Relaxed structures from a DFT study of these cases:
- tetrakis(dimethylamido)hafnium adsorbed on a full inhibitor layer of ethanol (bound by EtOH + OH* → C2H5O* + H2O; 4.1 per nm²) on amorphous TiO2 with 4.1 OH per nm²
- the reaction [C2H5O]* + Hf(NMe2)4 → NMe2* + [C2H5O]Hf(NMe2)3 (Hf(NMe2)4 = tetrakis(dimethylamido)hafnium) at a full inhibitor layer of ethanol (bound by EtOH + OH* → C2H5O* + H2O; 4.1 per nm²) on amorphous TiO2 with 4.1 OH per nm²
- tetrakis(dimethylamido)hafnium adsorbed on a full inhibitor layer of ethanol (bound by EtOH + OH* → C2H5O* + H2O; 4.1 per nm²), less one molecule per cell, on amorphous TiO2 with 4.1 OH per nm²
- the reaction O-H* + Hf(NMe2)4 → O-Hf(NMe2)3* + HNMe2 (Hf(NMe2)4 = tetrakis(dimethylamido)hafnium) at a full inhibitor layer of ethanol (bound by EtOH + OH* → C2H5O* + H2O; 4.1 per nm²), less one molecule per cell, on amorphous TiO2 with 4.1 OH per nm²
- the reaction [C2H5O]* + Hf(NMe2)4 → NMe2* + [C2H5O]Hf(NMe2)3 (Hf(NMe2)4 = tetrakis(dimethylamido)hafnium) at a full inhibitor layer of ethanol (bound by EtOH + OH* → C2H5O* + H2O; 4.1 per nm²), less one molecule per cell, on amorphous TiO2 with 4.1 OH per nm²

They can include metastable forms and reference structures, such as a clean host or a free molecule. Learned potentials proposed many of the starting structures, and made any amorphous part.

A slab (C10H26O75Ti36), relaxed in r2SCAN+rVV10 with the first 47 atoms held:
147
Lattice="13 0 0 -6.5 11.2583 0 0 0 27.5" pbc="T T F"
O 7.145 3.862 6
O -3.152 5.491 6.403
O 4.19 3.112 6.476
O 3.922 0.177 6.751
Ti 8.773 4.061 6.781
O -2.293 8.465 6.923
O 9.6 2.466 7.042
Ti 5.65 3.967 7.069
Ti -2.344 6.75 7.476
Ti 3.905 1.723 7.724
O 5.365 5.664 7.66
Ti -2.189 10.043 7.885
O -0.652 6.258 7.987
Ti 9.406 1.253 8.396
O 8.118 4.448 8.43
O 4.618 8.38 8.356
O 4.009 11.092 8.418
O 5.609 2.754 8.466
O 7.615 0.843 8.588
O 2.293 1.978 8.579
O -0.467 9.516 8.633
O -3.709 9.711 8.83
Ti 5.281 6.845 9.042
O 4.681 0.531 9.054
O -3.212 6.684 9.059
O 7.301 7.459 9.077
O 1.489 4.777 9.332
O 6.505 10.214 9.357
Ti 4.756 9.804 9.48
Ti 6.247 1.338 9.596
Ti 8.244 5.801 9.605
Ti 0.101 5.889 9.558
Ti -5.105 9.102 9.731
O 9.809 2.031 9.945
O 3.756 6.204 9.909
Ti 1.299 1.832 10.098
Ti 0.307 9.35 10.187
O 2.165 9.78 10.227
O -0.526 1.768 10.281
O 6.402 5.481 10.282
O 0.693 7.411 10.531
Ti 2.87 4.807 10.566
O -1.097 5.112 10.661
O 4.293 3.589 10.766
O 5.373 8.192 10.752
O -0.17 11.157 10.923
O 1.778 0.325 10.963
O 6.788 2.584 11.071
O 8.908 5.026 11.148
Ti 10.989 1.407 11.193
O 1.801 3.077 11.328
O -1.365 8.969 11.308
O 4.402 10.719 11.266
O -4.407 8.729 11.429
Ti 5.798 4.271 11.453
Ti -2.445 4.924 11.823
Ti 2.686 10.071 11.953
O 1.988 5.447 12.126
O 8.807 0.708 12.169
O 10.69 3.045 12.153
Ti -2.852 8.586 12.295
O 4.691 5.629 12.382
Ti 1.472 7.261 12.37
Ti 5.058 7.543 12.377
O 3.143 8.168 12.413
O 0.944 9.404 12.424
O -2.473 6.755 12.507
Ti 7.503 1.831 12.642
Ti -0.725 10.431 12.64
Ti 2.193 0.138 12.725
O -2.685 10.57 12.753
O 6.817 7.005 12.986
O 11.936 1.201 13.072
Ti 1.873 3.488 13.192
O 6.319 3.935 13.33
O 6.277 0.767 13.448
O 2.249 1.709 13.539
O 5.5 8.99 13.522
O -5.533 10.366 13.6
O -2.197 4.751 13.791
O 0.511 7.029 13.792
Ti -1.451 2.975 13.878
O 0.269 3.579 13.985
Ti 7.348 8.368 13.993
Ti 5.498 10.844 13.958
O 8.373 2.624 14.111
O -3.709 8.192 14.065
O -1.051 9.252 14.093
O 3.569 10.561 14.085
Ti 4.756 5.012 14.213
O 3.228 4.085 14.27
Ti -2.942 6.423 14.356
O 4.363 6.736 14.716
H 7.184 0.366 14.849
O 8.545 5.641 14.923
Ti 7.456 4.185 15.009
Ti -0.12 8.253 15.227
O 10.775 2.441 15.409
O 7.896 0.349 15.52
O 1.593 8.851 15.485
O 12.504 0 15.604
O -1.59 6.743 15.613
O 5.896 4.73 15.677
O 6.846 8.062 15.698
Ti 2.817 10.127 15.688
Ti 9.042 1.91 15.788
H 1.354 1.948 15.916
H 0.55 5.136 15.864
H -5.056 10.73 15.978
Ti 5.105 7.646 16.141
H -2.604 9.653 16.23
C 0.621 0.004 16.471
O 8.164 3.254 16.514
O 4.155 9.139 16.474
H -1.852 4.938 16.591
C -1.291 5.869 16.724
C 1.037 1.419 16.813
C 0.196 5.596 16.786
O -0.772 8.921 16.806
O 9.687 0.416 16.965
H 0.765 6.514 16.978
C -2.076 9.336 17.141
H 0.215 1.97 17.271
H -6.146 10.688 17.365
H 1.877 1.397 17.511
H 0.411 4.921 17.618
H -1.643 6.366 17.631
H -2.637 8.486 17.555
H 4.999 0.071 17.717
O 4.971 6.777 17.7
H 11.191 1.457 17.895
C 10.626 0.529 18.031
H 4.824 10.953 17.954
C -2.022 10.471 18.143
H -3.033 10.777 18.421
H 3.244 7.343 18.661
C 4.248 6.967 18.897
H -1.494 10.161 19.047
H 5.056 8.91 19.341
C 9.902 0.515 19.359
H 9.194 1.342 19.428
H 4.135 5.987 19.374
H 2.853 10.838 19.484
C 4.966 7.932 19.818
H 5.967 7.564 20.05
H 10.62 0.604 20.178
H 4.413 8.054 20.751

A slab (C18H50HfN4O75Ti36), relaxed in r2SCAN+rVV10 with the first 47 atoms held:
184
Lattice="13 0 0 -6.5 11.2583 0 0 0 30" pbc="T T F"
O 7.145 3.862 6
O -3.152 5.491 6.403
O 4.19 3.112 6.476
O 3.922 0.177 6.751
Ti 8.773 4.061 6.781
O -2.293 8.465 6.923
O 9.6 2.466 7.042
Ti 5.65 3.967 7.07
Ti -2.344 6.75 7.475
Ti 3.905 1.723 7.724
O 5.365 5.664 7.66
Ti -2.189 10.043 7.885
O -0.652 6.258 7.987
Ti 9.406 1.253 8.396
O 8.118 4.448 8.43
O 4.618 8.38 8.356
O 4.009 11.092 8.418
O 5.609 2.754 8.466
O 7.615 0.843 8.588
O 2.293 1.978 8.579
O -0.467 9.516 8.633
O -3.709 9.711 8.83
Ti 5.281 6.845 9.042
O 4.681 0.531 9.054
O -3.212 6.684 9.059
O 7.301 7.459 9.077
O 1.489 4.777 9.332
O 6.505 10.214 9.357
Ti 4.756 9.804 9.48
Ti 6.247 1.338 9.596
Ti 8.244 5.801 9.605
Ti 0.101 5.889 9.558
Ti -5.105 9.102 9.731
O 9.809 2.031 9.945
O 3.756 6.204 9.909
Ti 1.299 1.832 10.098
Ti 0.307 9.35 10.187
O 2.165 9.78 10.227
O -0.526 1.768 10.281
O 6.402 5.481 10.282
O 0.693 7.411 10.531
Ti 2.87 4.807 10.566
O -1.097 5.112 10.661
O 4.293 3.589 10.766
O 5.373 8.192 10.752
O -0.17 11.157 10.923
O 1.778 0.325 10.963
Ti 10.984 1.392 11.177
O 6.791 2.568 11.179
O 8.887 5.042 11.155
O 1.804 3.075 11.328
O -1.381 8.983 11.293
O 4.429 10.704 11.256
O -4.412 8.723 11.437
Ti 5.791 4.259 11.458
Ti -2.46 4.931 11.807
Ti 2.686 10.067 11.967
O 8.843 0.712 12.104
O 10.703 3.057 12.106
O 1.94 5.439 12.115
Ti 5.054 7.511 12.349
Ti -2.84 8.602 12.298
O 4.611 5.619 12.395
Ti 1.475 7.263 12.376
O 3.139 8.112 12.378
O 0.946 9.425 12.438
O -2.461 6.764 12.504
Ti -0.736 10.481 12.643
Ti 2.176 0.153 12.732
Ti 7.55 1.756 12.739
O -2.708 10.588 12.753
O 11.913 1.214 13.037
O 6.791 6.923 13.037
Ti 1.813 3.5 13.185
O 6.093 0.851 13.375
O 6.164 4.028 13.4
O 5.537 8.946 13.457
O 2.209 1.731 13.557
O -5.542 10.37 13.605
Ti -1.498 2.975 13.839
O -2.272 4.737 13.767
Ti 5.477 10.815 13.846
O 8.402 2.95 13.937
O 0.625 7.085 13.887
O 3.603 10.391 13.872
O 0.212 3.599 13.973
Ti 7.343 8.343 13.976
O -3.727 8.178 14.066
O -1.123 9.206 14.052
Ti 4.64 5.07 14.25
O 3.121 4.142 14.31
Ti -2.965 6.417 14.336
O 8.243 0.564 14.776
O 4.318 6.77 14.806
Ti 7.364 4.276 14.884
O 8.514 5.668 14.991
Ti -0.192 8.272 15.224
O 10.702 2.459 15.37
O 12.31 0.016 15.517
O -1.541 6.653 15.512
Ti 2.734 10.27 15.507
Ti 8.954 1.935 15.621
H 5.545 2.038 15.575
O 1.406 9.114 15.579
O 6.819 8.151 15.691
H 3.497 0.844 15.806
O 5.751 4.639 15.788
H 0.758 5.241 15.824
H -0.811 11.071 15.933
H 3.341 2.584 16.088
Ti 5.059 7.827 16.139
H -5.29 10.938 16.172
H 0.787 2.128 16.33
O 7.756 3.131 16.385
H -1.647 4.781 16.372
O 4.073 9.299 16.371
C 3.787 1.669 16.466
N 5.254 1.799 16.523
C 0.252 0.052 16.56
C -1.198 5.755 16.586
C 0.296 5.628 16.731
C 5.835 0.469 16.79
H 3.4 4.785 16.843
O 9.347 0.482 16.903
H -2.893 8.039 16.903
O -0.952 8.735 16.851
H -2.71 9.782 16.888
H 6.895 0.548 17.013
H 0.761 6.583 17.003
C 0.389 1.461 17.099
C -2.275 8.858 17.298
H 6.424 10.611 17.338
H -0.58 1.847 17.417
H 9.237 4.626 17.361
H 3.411 1.473 17.471
H -1.646 6.154 17.5
H 0.504 4.94 17.552
H 5.339 0.034 17.651
O 5.01 7.107 17.779
Hf 6.153 3.632 17.858
H 2.353 3.824 17.893
C 3.155 4.58 17.885
H 9.051 6.304 17.895
H 1.069 1.468 17.954
H 10.935 0.117 18.151
C 9.901 0.466 18.215
C 8.911 5.251 18.189
H 2.725 5.5 18.307
N 7.542 4.985 18.544
H 9.906 1.494 18.595
N 4.302 4.136 18.638
H 2.597 9.802 18.703
H 3.328 7.754 18.766
C -2.345 8.863 18.813
H 9.591 5.068 19.042
C 4.372 7.487 18.979
H 5.079 9.517 18.992
H -3.383 8.958 19.143
C 2.564 10.821 19.09
H 1.529 11.159 19.092
H -1.94 7.934 19.22
H -1.77 9.692 19.229
H 4.733 1.301 19.296
N 6.568 2.333 19.421
H 7.35 6.839 19.522
H 4.359 6.611 19.632
C 5.08 8.647 19.648
C 7.213 5.767 19.718
H 6.078 0.319 19.909
C 5.64 1.33 19.903
H 6.112 8.391 19.881
H 8.409 3.158 20.026
C 3.908 3.958 20.022
H 6.178 5.611 20.026
H 3.165 3.151 20.139
H 2.94 10.82 20.114
C 7.632 2.491 20.397
H 3.435 4.87 20.421
H 7.865 5.506 20.568
H 4.569 8.914 20.575
H 8.096 1.529 20.653
H 4.764 3.721 20.652
H 5.328 1.54 20.938
H 7.247 2.909 21.343

A slab (C16H43HfN3O75Ti36), relaxed in r2SCAN+rVV10 with the first 47 atoms held:
174
Lattice="13 0 0 -6.5 11.2583 0 0 0 30" pbc="T T F"
O 7.145 3.862 6
O -3.152 5.491 6.403
O 4.19 3.112 6.476
O 3.922 0.177 6.751
Ti 8.773 4.061 6.781
O -2.293 8.465 6.923
O 9.6 2.466 7.042
Ti 5.65 3.967 7.07
Ti -2.344 6.75 7.475
Ti 3.905 1.723 7.724
O 5.365 5.664 7.66
Ti -2.189 10.043 7.885
O -0.652 6.258 7.987
Ti 9.406 1.253 8.396
O 8.118 4.448 8.43
O 4.618 8.38 8.356
O 4.009 11.092 8.418
O 5.609 2.754 8.466
O 7.615 0.843 8.588
O 2.293 1.978 8.579
O -0.467 9.516 8.633
O -3.709 9.711 8.83
Ti 5.281 6.845 9.042
O 4.681 0.531 9.054
O -3.212 6.684 9.059
O 7.301 7.459 9.077
O 1.489 4.777 9.332
O 6.505 10.214 9.357
Ti 4.756 9.804 9.48
Ti 6.247 1.338 9.596
Ti 8.244 5.801 9.605
Ti 0.101 5.889 9.558
Ti -5.105 9.102 9.731
O 9.809 2.031 9.945
O 3.756 6.204 9.909
Ti 1.299 1.832 10.098
Ti 0.307 9.35 10.187
O 2.165 9.78 10.227
O -0.526 1.768 10.281
O 6.402 5.481 10.282
O 0.693 7.411 10.531
Ti 2.87 4.807 10.566
O -1.097 5.112 10.661
O 4.293 3.589 10.766
O 5.373 8.192 10.752
O -0.17 11.157 10.923
O 1.778 0.325 10.963
O 6.802 2.587 11.109
Ti 10.989 1.391 11.184
O 8.901 5.045 11.158
O 1.797 3.079 11.327
O -1.356 8.976 11.301
O 4.411 10.707 11.258
Ti 5.795 4.26 11.44
O -4.413 8.712 11.429
Ti -2.447 4.917 11.816
Ti 2.685 10.062 11.967
O 10.697 3.042 12.126
O 1.95 5.442 12.122
O 8.824 0.691 12.177
Ti -2.834 8.599 12.271
O 4.633 5.612 12.395
Ti 1.467 7.27 12.393
Ti 5.058 7.523 12.356
O 3.143 8.129 12.408
O 0.952 9.407 12.433
O -2.422 6.76 12.496
Ti 2.203 0.152 12.725
Ti 7.521 1.802 12.681
Ti -0.711 10.476 12.669
O -2.683 10.568 12.742
O 6.808 6.951 12.977
O 11.912 1.191 13.055
Ti 1.819 3.501 13.187
O 6.241 3.995 13.344
O 6.16 0.853 13.377
O 2.247 1.733 13.533
O 5.536 8.961 13.465
O -5.525 10.366 13.571
O -2.249 4.731 13.784
Ti -1.505 2.946 13.869
O 0.607 7.092 13.89
Ti 7.375 8.356 13.923
Ti 5.493 10.82 13.916
O 8.425 2.814 13.999
O 0.218 3.56 13.978
O -3.687 8.197 14.035
O 3.61 10.437 14.016
O -1.041 9.273 14.111
Ti 4.686 5.023 14.214
O 3.161 4.125 14.292
Ti -2.912 6.438 14.319
Ti 7.488 4.242 14.825
O 4.403 6.719 14.803
O 8.532 5.711 14.914
O 8.143 0.471 15.173
Ti -0.142 8.302 15.284
O 10.709 2.379 15.384
O 12.483 0 15.561
O -1.546 6.699 15.554
O 6.885 8.135 15.642
O 5.836 4.57 15.741
O 1.504 9.006 15.676
Ti 2.791 10.239 15.656
H 1.533 1.753 15.841
Ti 8.963 1.89 15.8
H -5.161 10.543 16.04
H 0.399 4.935 16.057
Ti 5.152 7.76 16.142
H 4.96 1.727 16.221
O 7.972 3.35 16.42
O 4.169 9.204 16.471
C -5.934 11.191 16.467
H 5.775 0.198 16.557
H -2.059 4.966 16.556
H -2.667 9.938 16.623
C -1.434 5.853 16.716
C 1.133 1.308 16.752
H -2.942 8.212 16.761
H 3.4 5.267 16.918
C 0.005 5.46 16.928
O -0.968 8.824 16.852
O 9.622 0.481 17.049
C 5.275 1.052 17.033
H 0.629 6.338 17.13
C -2.326 9.036 17.15
H 0.378 1.979 17.166
H 2.276 3.994 17.404
H 6.705 10.705 17.381
H 4.354 0.692 17.517
H 1.949 1.218 17.473
H 11.458 1.237 17.536
H -1.829 6.409 17.571
Hf 6.101 3.734 17.675
O 5.266 6.833 17.691
C 3.071 4.663 17.763
H 0.08 4.808 17.8
H 8.686 5.337 17.792
C 10.674 0.635 18.001
N 6.14 1.734 17.976
H 4.581 10.901 18.211
N 4.157 3.904 18.336
H 2.614 5.346 18.499
C -2.547 9.168 18.643
H 7.159 0.017 18.663
C 8.521 5.226 18.866
H -3.606 9.345 18.851
C 6.595 0.883 19.042
H 9.671 2.248 19.032
C 4.864 7.154 19.015
H 3.867 7.61 18.987
H -1.967 9.997 19.048
N 7.288 4.515 19.133
H 5.908 9.038 19.113
H 2.8 2.501 19.161
H -2.244 8.256 19.162
C 10.162 1.297 19.261
H 9.395 4.705 19.291
H 8.508 6.237 19.303
C 3.665 3.12 19.449
H 5.756 0.483 19.634
H 4.794 6.212 19.567
H 7.242 1.444 19.719
H 6.854 7.65 19.672
C 5.858 8.095 19.663
H 9.442 0.66 19.775
H 4.436 2.451 19.835
H 10.995 1.497 19.938
H 3.328 3.762 20.28
C 6.997 4.467 20.548
H 6.058 3.941 20.737
H 5.564 8.313 20.692
H 6.908 5.475 20.984
H 7.79 3.944 21.105

A slab (C10H26O75Ti36), relaxed in r2SCAN+rVV10 with the first 47 atoms held:
147
Lattice="13 0 0 -6.5 11.2583 0 0 0 27.5" pbc="T T F"
O 7.145 3.862 6
O -3.152 5.491 6.403
O 4.19 3.112 6.476
O 3.922 0.177 6.751
Ti 8.773 4.061 6.781
O -2.293 8.465 6.923
O 9.6 2.466 7.042
Ti 5.65 3.967 7.069
Ti -2.344 6.75 7.476
Ti 3.905 1.723 7.724
O 5.365 5.664 7.66
Ti -2.189 10.043 7.885
O -0.652 6.258 7.987
Ti 9.406 1.253 8.396
O 8.118 4.448 8.43
O 4.618 8.38 8.356
O 4.009 11.092 8.418
O 5.609 2.754 8.466
O 7.615 0.843 8.588
O 2.293 1.978 8.579
O -0.467 9.516 8.633
O -3.709 9.711 8.83
Ti 5.281 6.845 9.042
O 4.681 0.531 9.054
O -3.212 6.684 9.059
O 7.301 7.459 9.077
O 1.489 4.777 9.332
O 6.505 10.214 9.357
Ti 4.756 9.804 9.48
Ti 6.247 1.338 9.596
Ti 8.244 5.801 9.605
Ti 0.101 5.889 9.558
Ti -5.105 9.102 9.731
O 9.809 2.031 9.945
O 3.756 6.204 9.909
Ti 1.299 1.832 10.098
Ti 0.307 9.35 10.187
O 2.165 9.78 10.227
O -0.526 1.768 10.281
O 6.402 5.481 10.282
O 0.693 7.411 10.531
Ti 2.87 4.807 10.566
O -1.097 5.112 10.661
O 4.293 3.589 10.766
O 5.373 8.192 10.752
O -0.17 11.157 10.923
O 1.778 0.325 10.963
O 6.789 2.586 11.062
O 8.908 5.023 11.145
Ti 10.99 1.406 11.192
O 1.803 3.076 11.33
O -1.359 8.964 11.33
O 4.404 10.718 11.267
O -4.424 8.718 11.429
Ti 5.801 4.27 11.452
Ti -2.446 4.92 11.821
Ti 2.684 10.073 11.954
O 1.988 5.451 12.127
O 8.803 0.702 12.164
O 10.682 3.044 12.155
Ti -2.868 8.576 12.283
O 4.699 5.624 12.397
Ti 1.464 7.263 12.374
Ti 5.056 7.54 12.373
O 3.143 8.159 12.419
O 0.945 9.396 12.416
O -2.478 6.75 12.504
Ti 7.5 1.833 12.637
Ti 2.206 0.144 12.724
Ti -0.721 10.423 12.655
O -2.683 10.545 12.768
O 6.825 7.006 12.979
O 11.949 1.211 13.057
Ti 1.879 3.491 13.195
O 6.348 3.93 13.316
O 6.27 0.779 13.436
O 2.261 1.711 13.546
O 5.506 8.989 13.505
O -5.529 10.37 13.575
O -2.202 4.749 13.794
O 0.479 7.026 13.786
Ti -1.448 2.973 13.875
Ti 5.499 10.849 13.935
O 0.272 3.58 13.978
Ti 7.354 8.378 13.966
O 8.381 2.599 14.119
O -3.703 8.196 14.054
O 3.588 10.575 14.075
Ti 4.773 5.002 14.228
O -0.98 9.33 14.18
O 3.233 4.095 14.271
Ti -2.949 6.417 14.353
H 7.2 0.342 14.843
O 4.423 6.715 14.77
O 8.534 5.643 14.935
Ti 7.478 4.155 15.002
Ti -0.081 8.242 15.249
O 10.786 2.43 15.405
O 1.664 8.818 15.36
O 7.901 0.323 15.523
O 12.506 -0.001 15.58
O -1.62 6.77 15.618
O 5.903 4.63 15.683
O 6.865 8.094 15.686
Ti 2.836 10.105 15.676
Ti 9.059 1.887 15.798
H 0.333 4.967 15.936
H -5.016 10.855 15.89
H 1.196 2.061 15.997
Ti 5.154 7.668 16.177
H -2.481 10.507 16.28
C 0.635 0.03 16.43
O 8.199 3.245 16.52
O 4.159 9.144 16.5
H -2.084 5.042 16.659
C 0.023 5.474 16.849
C -1.423 5.91 16.762
H -3.241 9 16.808
C 0.946 1.447 16.862
O -0.52 8.798 16.919
O 9.679 0.409 16.977
H 0.683 6.329 17.033
C -2.677 9.872 17.147
H -6.069 10.635 17.287
H 0.093 1.895 17.373
H 1.803 1.446 17.539
H -1.726 6.477 17.646
H 0.15 4.788 17.69
O 5.252 6.763 17.712
H 7.109 5.883 17.818
C -1.373 9.463 17.806
H 4.955 11.136 17.85
H -3.294 10.428 17.857
C 10.587 0.499 18.071
H 10.921 1.54 18.157
H -0.846 10.351 18.183
C 6.182 5.948 18.399
H 5.769 4.937 18.461
H -1.567 8.813 18.671
H 3.097 10.255 19.243
C 9.906 0.039 19.341
H 9.025 0.648 19.553
H 6.881 7.518 19.698
C 6.451 6.518 19.776
H 10.593 0.115 20.186
H 7.153 5.879 20.315
H 5.527 6.584 20.353

A slab (C18H50HfN4O75Ti36), relaxed in r2SCAN+rVV10 with the first 47 atoms held:
184
Lattice="13 0 0 -6.5 11.2583 0 0 0 30" pbc="T T F"
O 7.145 3.862 6
O -3.152 5.491 6.403
O 4.19 3.112 6.476
O 3.922 0.177 6.751
Ti 8.773 4.061 6.781
O -2.293 8.465 6.923
O 9.6 2.466 7.042
Ti 5.65 3.967 7.07
Ti -2.344 6.75 7.475
Ti 3.905 1.723 7.724
O 5.365 5.664 7.66
Ti -2.189 10.043 7.885
O -0.652 6.258 7.987
Ti 9.406 1.253 8.396
O 8.118 4.448 8.43
O 4.618 8.38 8.356
O 4.009 11.092 8.418
O 5.609 2.754 8.466
O 7.615 0.843 8.588
O 2.293 1.978 8.579
O -0.467 9.516 8.633
O -3.709 9.711 8.83
Ti 5.281 6.845 9.042
O 4.681 0.531 9.054
O -3.212 6.684 9.059
O 7.301 7.459 9.077
O 1.489 4.777 9.332
O 6.505 10.214 9.357
Ti 4.756 9.804 9.48
Ti 6.247 1.338 9.596
Ti 8.244 5.801 9.605
Ti 0.101 5.889 9.558
Ti -5.105 9.102 9.731
O 9.809 2.031 9.945
O 3.756 6.204 9.909
Ti 1.299 1.832 10.098
Ti 0.307 9.35 10.187
O 2.165 9.78 10.227
O -0.526 1.768 10.281
O 6.402 5.481 10.282
O 0.693 7.411 10.531
Ti 2.87 4.807 10.566
O -1.097 5.112 10.661
O 4.293 3.589 10.766
O 5.373 8.192 10.752
O -0.17 11.157 10.923
O 1.778 0.325 10.963
O 6.776 2.595 11.104
Ti 10.992 1.403 11.191
O 8.92 5.044 11.155
O 4.391 10.724 11.246
O 1.798 3.075 11.332
O -1.379 8.968 11.303
O -4.407 8.702 11.431
Ti 5.783 4.29 11.465
Ti -2.436 4.93 11.836
Ti 2.695 10.048 11.951
O 1.962 5.45 12.11
O 8.827 0.685 12.192
O 10.695 3.043 12.16
Ti -2.859 8.574 12.312
O 4.659 5.638 12.362
Ti 1.457 7.259 12.373
Ti 5.066 7.568 12.383
O 3.134 8.16 12.419
O 0.941 9.403 12.42
O -2.435 6.747 12.543
Ti 7.513 1.795 12.636
Ti -0.74 10.423 12.627
Ti 2.198 0.157 12.738
O -2.696 10.561 12.749
O 6.779 6.967 13.019
O 11.957 1.192 13.057
Ti 1.869 3.487 13.186
O 6.256 0.761 13.439
O 6.287 4.029 13.408
O 5.558 9.06 13.39
O 2.281 1.728 13.565
O -5.486 10.393 13.65
O -2.177 4.741 13.811
O 0.496 7.027 13.798
Ti -1.452 2.957 13.877
O 0.272 3.557 14.006
Ti 7.334 8.364 13.997
Ti 5.53 10.86 13.979
O 8.317 2.646 14.096
O -3.712 8.151 14.079
O -1.058 9.243 14.068
O 3.617 10.524 14.11
O 3.274 4.132 14.169
Ti 4.774 5.107 14.192
Ti -2.897 6.412 14.397
O 4.411 6.819 14.694
H 7.176 0.31 14.77
Ti 7.434 4.205 15.03
O 8.601 5.599 14.984
Ti -0.122 8.275 15.224
O 10.7 2.348 15.35
O 7.906 0.289 15.424
O 1.618 8.803 15.495
O 12.537 0.052 15.619
O 6.749 8.07 15.629
O -1.563 6.795 15.686
Ti 2.849 10.07 15.696
Ti 8.975 1.857 15.769
O 5.904 4.886 15.818
H 4.177 2.895 15.864
H -4.95 11.064 15.893
H 5.477 1.704 16.067
H 1.075 2.23 16.116
H 3.006 4.652 16.243
H 1.997 6.097 16.218
Ti 5.037 7.53 16.319
H -0.138 4.677 16.443
C 0.673 0.141 16.459
O 8.063 3.194 16.49
O 4.189 9.094 16.524
C 4.645 2.222 16.579
H -1.825 4.179 16.626
H -2.806 8.916 16.584
H -2.148 10.547 16.704
H 3.899 1.443 16.805
O -0.753 9.066 16.756
C 2.651 5.477 16.852
O 9.595 0.356 16.981
C 0.867 1.561 16.952
C -1.045 4.82 17.032
C -1.463 6.265 17.036
C -2.042 9.525 17.091
H -5.968 10.701 17.29
N 3.751 6.244 17.429
H -0.023 1.922 17.471
H -2.429 6.41 17.525
H 1.714 1.602 17.641
H 8.387 5.751 17.611
H -0.737 6.889 17.562
H 2.038 5.043 17.654
H 11.496 0.3 17.759
N 5.079 2.894 17.778
O 6.039 7.03 17.944
H 7.71 8.23 17.852
C 10.47 0.41 18.107
H -0.844 4.504 18.06
H 2.392 7.752 18.06
H 10.559 2.561 18.232
Hf 5.497 4.869 18.247
H 6.37 1.29 18.286
H 9.28 4.425 18.359
C 3.159 7.086 18.481
C 8.583 5.25 18.564
C 6.985 7.874 18.594
C -2.263 9.504 18.591
H 5.694 9.604 18.58
C 5.555 1.896 18.719
H 3.732 10.813 18.746
H -3.235 9.944 18.831
C 10.274 1.708 18.853
H 4.749 1.198 18.999
H 3.913 7.701 18.97
H -2.247 8.483 18.979
H 9.229 1.83 19.147
H -1.488 10.079 19.098
N 7.363 4.782 19.173
H 9.12 5.966 19.213
H 2.687 6.459 19.246
H 7.511 7.27 19.333
C 6.305 9.04 19.283
H 5.928 2.355 19.635
H 3.207 3.201 19.599
H 7.057 9.71 19.709
H 10.893 1.73 19.752
N 4.511 4.773 20.034
H 5.661 8.696 20.095
H 8.392 3.437 20.448
C 3.415 3.909 20.402
C 7.655 4.254 20.487
H 2.493 4.479 20.607
H 5.649 6.353 20.823
H 6.754 3.873 20.965
H 8.086 5.028 21.147
C 4.792 5.728 21.085
H 3.64 3.339 21.319
H 3.934 6.391 21.284
H 5.031 5.223 22.034
